Relaxed surfaces of IrPS (P213)

Miller indices refer to the conventional cell with roughly a = 5.7 Å. A slab's termination, or an adsorbate's site, needn't be the most stable one. Unless it was free, the lattice is the bulk crystal's, which may come from another functional.

A (100) slab (8 Ir, 8 P and 8 S atoms), relaxed in r2SCAN+rVV10:
24
Lattice="5.6541 0 0 0 5.6541 0 0 0 24.0646" pbc="T T F"
S 2.246 2.191 7.163
P 0.708 4.961 7.212
Ir 2.79 0.005 7.914
Ir 0.043 2.915 7.907
S 5.062 0.636 8.35
P 3.477 3.466 8.409
P 2.205 0.631 9.989
S 0.621 3.439 9.989
Ir 0.036 0.031 10.645
Ir 2.868 2.788 10.583
S 3.458 5.023 11.237
P 5.021 2.184 11.257
S 2.196 2.196 12.827
P 0.634 5.011 12.808
Ir 5.618 2.858 13.42
Ir 2.786 5.615 13.482
S 5.033 0.612 14.076
P 3.449 3.458 14.076
P 2.177 0.639 15.655
S 0.592 3.463 15.714
Ir 5.611 0.088 16.157
Ir 2.864 2.832 16.15
P 4.946 2.134 16.853
S 3.409 5.018 16.902

A (201) slab (20 Ir, 20 P and 20 S atoms), relaxed in r2SCAN+rVV10:
60
Lattice="5.6541 0 0 0 12.6429 0 0 0 26.5321" pbc="T T F"
P 3.019 1.633 7.206
P 2.098 10.883 7.367
Ir 2.936 3.72 7.794
S 3.431 9.261 7.788
Ir 5.653 10.097 7.798
S 2.196 6.01 7.939
S 5.157 4.068 8.293
S 0.607 0.851 8.491
Ir 2.873 12.633 8.758
Ir 5.642 6.344 8.929
P 5.052 11.81 9.136
P 0.65 8.548 9.311
P 3.429 6.594 9.637
P 2.243 3.366 9.871
Ir 0.08 2.534 10.136
Ir 2.796 8.805 10.127
S 3.494 1.666 10.398
S 2.228 11.1 10.546
S 5.027 9.13 10.963
S 0.608 5.912 11.061
Ir 2.866 5.043 11.32
Ir 5.639 11.424 11.363
P 5.027 4.193 11.631
P 0.653 0.983 11.78
P 3.476 11.659 12.224
P 2.208 8.436 12.345
Ir 2.818 1.212 12.66
Ir 0.042 7.605 12.668
S 3.459 6.753 12.904
S 2.225 3.514 13.068
S 5.052 1.544 13.464
S 0.632 10.947 13.629
Ir 5.645 3.845 13.872
Ir 2.869 10.096 13.864
P 5.035 9.264 14.187
P 0.649 6.041 14.308
P 3.48 4.074 14.752
P 2.2 0.864 14.901
Ir 0.039 0.014 15.212
Ir 2.812 6.276 15.169
S 3.435 11.788 15.471
S 2.2 8.57 15.57
S 5.055 6.6 15.986
S 0.667 3.391 16.134
Ir 2.907 2.523 16.396
Ir 5.623 8.895 16.405
P 5.07 1.692 16.661
P 0.602 11.106 16.895
P 3.477 9.152 17.221
P 2.225 5.89 17.396
Ir 2.815 11.356 17.603
Ir 0.046 5.067 17.775
S 3.434 4.206 18.041
S 2.33 0.989 18.239
S 5.023 11.69 18.593
Ir 0.109 1.337 18.738
Ir 2.826 7.603 18.734
S 0.604 8.439 18.744
P 4.925 6.817 19.165
P 0.192 3.424 19.326

A (110) slab (12 Ir, 12 P and 12 S atoms), relaxed in r2SCAN+rVV10:
36
Lattice="5.6541 0 0 0 7.9961 0 0 0 26.5509" pbc="T T F"
S 0.652 5.977 7.134
S 3.31 3.215 8.017
Ir 5.556 3.947 8.439
P 1.974 4.839 8.46
Ir 5.595 7.914 8.498
P 3.454 0.032 9.062
P 0.482 1.937 9.387
Ir 2.685 1.939 10.217
Ir 2.826 6.023 10.231
P 4.966 5.074 10.299
S 0.623 6.879 10.346
S 4.935 1.988 11.189
S 2.147 3.996 11.393
P 2.148 0.901 12.236
Ir 5.565 4.042 12.283
S 3.415 7.125 12.267
Ir 5.641 7.991 12.352
P 3.407 4.003 13.157
P 0.58 5.993 13.394
Ir 2.814 2.004 14.199
P 4.975 1.098 14.315
S 0.588 2.87 14.284
Ir 2.737 5.953 14.268
S 4.974 5.999 15.158
S 2.108 0.011 15.362
S 3.45 3.116 16.205
Ir 5.512 0.061 16.334
Ir 5.653 3.972 16.32
P 2.139 4.921 16.252
P 3.309 0.062 17.164
P 0.627 1.967 17.488
Ir 2.768 2.081 18.053
P 4.801 5.156 18.091
Ir 2.729 6.048 18.112
S 0.483 6.78 18.534
S 3.479 4.018 19.417

A (111) slab (16 Ir, 16 P and 16 S atoms), relaxed in r2SCAN+rVV10 with the first 19 atoms held:
48
Lattice="7.9961 0 0 3.998 6.9248 0 0 0 27.8726" pbc="T T F"
P 6.89 2.947 11.634
P 9.995 4.494 11.634
P 7.103 6.409 11.634
S 4.879 0.509 12.358
S 1.999 2.445 12.358
S 5.116 3.971 12.358
P 0 0 13.093
Ir 7.949 2.281 13.611
Ir 10.042 5.743 13.611
Ir 5.997 5.825 13.611
Ir 3.998 2.308 13.689
S 7.996 4.617 14.184
P 2.892 0.638 14.898
P 5.997 2.186 14.898
P 3.105 4.101 14.898
S 5.997 0.137 15.623
S 1.118 1.663 15.623
S 4.879 5.125 15.623
P 7.996 4.617 16.357
Ir 0 0 7.352
P 7.135 1.753 8.354
P 10.906 5.303 8.354
P 5.947 6.794 8.354
S 8.856 2.852 9.04
S 6.038 4.754 9.04
S 9.094 6.244 9.04
P 3.998 2.308 9.988
Ir 2.083 1.153 10.331
Ir 5.956 1.227 10.331
Ir 3.955 4.544 10.331
Ir 7.996 4.617 10.448
S 0 0 10.92
Ir 0 0 16.935
Ir 6.046 3.448 16.883
Ir 9.983 3.512 16.883
Ir 7.959 6.89 16.883
S 3.998 2.308 17.423
P 7.127 1.812 18.137
P 10.859 5.266 18.137
P 6.002 6.771 18.137
S 8.892 2.822 18.947
S 5.994 4.738 18.947
S 9.102 6.289 18.947
P 3.998 2.308 19.601
Ir 6.001 1.13 19.957
Ir 1.976 1.163 19.957
Ir 4.017 4.632 19.957
S 0 0 20.661
